Relaxed structures: R-3m Bi2Te2S(0001) on Cmcm NaAlF4(010)

5 cells of Bi2Te2S(0001) on 4 of NaAlF4(010), with [10-10] along [100]; the film is strained by −2.1% and −2.2% in the plane and +2.3% along its normal. The learned potential PET-MAD placed the film on the substrate, for up to three pairs of terminations. DFT then relaxed up to 6 Å on each side of the interface, with the rest of the substrate held and the rest of the film rigid, and the same atoms of each slab alone.

The strained slab of R-3m Bi2Te2S(0001) alone (30 Bi, 15 S and 30 Te atoms), relaxed in r2SCAN+rVV10:
75
Lattice="-7.2127 0 0 -3.6063 -10.4296 0 0 0 43.2" pbc="T T F"
Te -5.385 -10.206 7.59
Te -8.99 -8.122 7.588
Te -5.384 -6.037 7.587
Te -1.778 -3.951 7.587
Te -5.384 -1.867 7.588
Bi -7.793 -10.208 9.405
Bi -4.184 -8.121 9.403
Bi -7.791 -6.036 9.403
Bi -4.184 -3.951 9.405
Bi -7.792 -1.864 9.402
S -10.2 -10.212 11.186
S -6.592 -8.124 11.184
S -2.985 -6.039 11.185
S -6.595 -3.953 11.184
S -2.984 -1.868 11.184
Bi -5.393 -10.212 12.949
Bi -8.999 -8.126 12.949
Bi -5.393 -6.04 12.949
Bi -1.787 -3.954 12.949
Bi -5.393 -1.868 12.949
Te -7.799 -10.214 14.769
Te -4.193 -8.128 14.769
Te -7.799 -6.043 14.769
Te -4.193 -3.957 14.769
Te -7.799 -1.871 14.769
Te -10.194 -10.209 18.016
Te -6.587 -8.123 18.016
Te -2.981 -6.037 18.016
Te -6.587 -3.951 18.016
Te -2.981 -1.865 18.016
Bi -5.387 -10.209 19.834
Bi -8.993 -8.123 19.834
Bi -5.387 -6.037 19.834
Bi -1.781 -3.951 19.834
Bi -5.387 -1.865 19.834
S -7.793 -10.212 21.603
S -4.187 -8.126 21.603
S -7.793 -6.04 21.603
S -4.187 -3.954 21.603
S -7.793 -1.868 21.603
Bi -10.201 -10.212 23.373
Bi -6.595 -8.126 23.373
Bi -2.989 -6.04 23.373
Bi -6.595 -3.954 23.373
Bi -2.989 -1.868 23.373
Te -5.395 -10.214 25.193
Te -9.001 -8.128 25.193
Te -5.395 -6.043 25.193
Te -1.788 -3.957 25.193
Te -5.395 -1.871 25.193
Te -7.79 -10.209 28.439
Te -4.183 -8.123 28.439
Te -7.79 -6.037 28.439
Te -4.183 -3.951 28.439
Te -7.79 -1.865 28.439
Bi -10.195 -10.209 30.257
Bi -6.589 -8.123 30.257
Bi -2.983 -6.037 30.257
Bi -6.589 -3.951 30.257
Bi -2.983 -1.865 30.257
S -5.389 -10.213 32.017
S -8.996 -8.127 32.017
S -5.389 -6.041 32.017
S -1.783 -3.955 32.017
S -5.389 -1.869 32.017
Bi -7.795 -10.208 33.796
Bi -4.189 -8.122 33.796
Bi -7.795 -6.036 33.796
Bi -4.189 -3.95 33.796
Bi -7.795 -1.864 33.796
Te -10.198 -10.211 35.613
Te -6.591 -8.125 35.613
Te -2.985 -6.039 35.613
Te -6.591 -3.953 35.613
Te -2.985 -1.867 35.613
